Relaxed structures: Fm-3m Al(111) on P21/c Mg3P2O8(011)

8 cells of Al(111) on 1 of Mg3P2O8(011), with [1-21] along [100]; the film is strained by +4.9% and −2.3% in the plane and −0.7% along its normal. The learned potential PET-MAD placed the film on the substrate, for up to three pairs of terminations. DFT then relaxed up to 6 Å on each side of the interface, with the rest of the substrate held and the rest of the film rigid, and the same atoms of each slab alone.

The interface (Al48Mg24O64P16), relaxed in r2SCAN+rVV10:
152
Lattice="5.07 0 0 -0.5206 11.0777 0 0 0 50.4" pbc="T T F"
O 1.07 3.239 7.021
Mg 4.545 2.599 7.95
O 1.568 5.566 7.976
P 1.59 4.057 8.206
O 3.035 3.645 8.597
O 4.354 0.876 8.759
Mg 0.912 6.877 9.127
O 0.615 3.669 9.37
O 4.203 6.221 9.813
O 2.358 8.016 9.846
O -0.215 8.538 9.815
P 4.372 0.793 10.271
P 3.751 7.594 10.338
Mg 4.024 4.168 10.374
Mg 1.254 9.693 10.54
O 0.721 0.405 10.761
O 2.827 10.844 10.821
O 3.885 2.12 10.944
O 2.429 4.826 11.497
Mg 2.187 1.356 11.71
O 3.72 7.566 11.88
O -0.015 4.789 12.173
O 1.087 9.29 12.482
P 1.406 4.385 12.558
O 1.443 2.858 12.747
Mg 3.578 5.827 12.927
Mg 4.47 8.615 13.349
O 2.077 0.481 13.546
P 1.579 10.037 13.745
O 1.911 5.089 13.846
O 2.994 9.629 14.142
O 4.352 6.915 14.372
Mg 1.313 1.979 14.536
O 0.553 9.618 14.806
O 4.706 1.15 15.324
O 0.159 3.511 15.42
O 2.789 2.85 15.484
P 4.203 2.486 15.923
Mg 1.754 4.662 15.914
P 4.375 6.837 15.905
Mg 4.029 10.2 15.914
O 0.719 6.473 16.343
O 3.349 5.812 16.407
O 3.872 8.174 16.504
O 2.434 10.783 17.021
Mg 2.195 7.344 17.291
O 4.227 2.408 17.455
O -0.007 10.772 17.686
O 1.598 4.234 17.981
P 1.408 10.364 18.083
O 1.431 8.842 18.282
Mg 4.109 0.708 18.479
Mg -0.08 3.515 18.87
O 2.077 6.459 19.067
P 2.1 4.937 19.266
O 1.911 11.067 19.368
O 3.515 4.529 19.663
O 4.872 1.815 19.893
Mg 1.313 7.957 20.058
O 1.074 4.517 20.327
O 4.706 7.127 20.845
O 0.16 9.489 20.942
O 2.789 8.828 21.006
P 4.895 1.736 21.426
Mg 4.549 5.1 21.435
P 4.203 8.464 21.444
Mg 1.754 10.639 21.435
O 3.869 0.712 21.928
O 1.24 1.373 21.865
O 4.393 3.073 22.025
O 2.955 5.683 22.543
Mg 2.716 2.244 22.813
O 4.227 8.386 22.977
O 0.514 5.672 23.207
O 1.598 10.211 23.503
P 1.929 5.264 23.604
O 1.952 3.742 23.803
Mg 4.109 6.686 24
Mg -0.068 9.444 24.43
O 2.588 1.359 24.609
P 2.091 10.91 24.79
O 2.42 6.015 24.868
O 3.511 10.488 25.166
O -0.241 7.734 25.532
Mg 1.847 2.88 25.62
O 1.059 10.467 25.844
O 0.137 2.109 26.355
O 0.676 4.472 26.459
O 3.3 3.825 26.574
Mg 2.24 5.641 26.823
Mg 5.021 0.027 26.882
P 4.731 3.444 27.022
P -0.26 7.707 27.082
O 3.756 6.703 27.608
O 1.162 7.349 27.577
O 4.307 9.056 27.636
O 3.365 0.542 27.845
O 4.797 3.364 28.529
O 0.934 0.49 28.609
Mg 2.66 8.235 28.627
P 2.397 0.266 28.967
Mg 4.733 1.748 29.518
O 2.084 9.917 29.572
O 2.795 1.315 30.052
Al 2.197 9.651 31.603
Al 2.367 6.918 31.796
Al 2.626 1.406 31.915
Al -0.09 5.546 31.936
Al -0.269 8.299 31.894
Al 2.537 4.18 31.979
Al 0.067 2.814 32.115
Al -0.402 11.054 32.054
Al 1.574 5.538 34.247
Al 4.037 6.932 34.218
Al 1.46 8.312 34.18
Al 1.329 11.06 34.227
Al 4.283 1.378 34.283
Al 1.724 2.749 34.294
Al 4.173 4.179 34.296
Al 3.897 9.673 34.255
Al 0.906 1.372 36.532
Al 3.376 2.757 36.532
Al 0.776 4.142 36.532
Al 3.246 5.526 36.532
Al 0.645 6.911 36.532
Al 3.115 8.296 36.532
Al 0.515 9.681 36.532
Al 2.985 11.065 36.532
Al 2.596 1.372 38.813
Al -0.004 2.757 38.813
Al 2.466 4.142 38.813
Al -0.134 5.526 38.813
Al 2.336 6.911 38.813
Al -0.265 8.296 38.813
Al 2.205 9.681 38.813
Al -0.395 11.065 38.813
Al 4.257 1.339 41.087
Al 1.657 2.724 41.087
Al 4.127 4.109 41.087
Al 1.527 5.493 41.087
Al 3.997 6.878 41.087
Al 1.397 8.263 41.087
Al 3.867 9.648 41.087
Al 1.267 11.032 41.087
Al 0.857 1.321 43.388
Al 3.327 2.706 43.388
Al 0.727 4.091 43.388
Al 3.197 5.475 43.388
Al 0.597 6.86 43.388
Al 3.066 8.245 43.388
Al 0.466 9.63 43.388
Al 2.936 11.014 43.388

The strained slab of Fm-3m Al(111) alone (Al48), relaxed in r2SCAN+rVV10:
48
Lattice="5.07 0 0 -0.5206 11.0777 0 0 0 25.6" pbc="T T F"
Al 2.642 1.353 7.085
Al 0.042 2.738 7.085
Al 2.512 4.123 7.085
Al -0.088 5.508 7.085
Al 2.381 6.892 7.085
Al -0.219 8.277 7.085
Al 2.251 9.662 7.085
Al -0.349 11.046 7.085
Al 4.316 1.341 9.387
Al 1.716 2.726 9.387
Al 4.186 4.111 9.387
Al 1.586 5.495 9.387
Al 4.056 6.88 9.387
Al 1.456 8.265 9.387
Al 3.925 9.649 9.387
Al 1.325 11.034 9.387
Al 0.9 1.314 11.66
Al 3.37 2.699 11.66
Al 0.77 4.084 11.66
Al 3.24 5.468 11.66
Al 0.64 6.853 11.66
Al 3.109 8.238 11.66
Al 0.509 9.623 11.66
Al 2.979 11.007 11.66
Al 2.59 1.314 13.941
Al -0.01 2.699 13.941
Al 2.46 4.084 13.941
Al -0.14 5.468 13.941
Al 2.329 6.853 13.941
Al -0.271 8.238 13.941
Al 2.199 9.623 13.941
Al -0.401 11.007 13.941
Al 4.251 1.281 16.214
Al 1.651 2.666 16.214
Al 4.121 4.051 16.214
Al 1.521 5.435 16.214
Al 3.991 6.82 16.214
Al 1.391 8.205 16.214
Al 3.861 9.589 16.214
Al 1.261 10.974 16.214
Al 0.851 1.263 18.515
Al 3.321 2.648 18.515
Al 0.721 4.033 18.515
Al 3.191 5.417 18.515
Al 0.591 6.802 18.515
Al 3.061 8.187 18.515
Al 0.461 9.572 18.515
Al 2.93 10.956 18.515
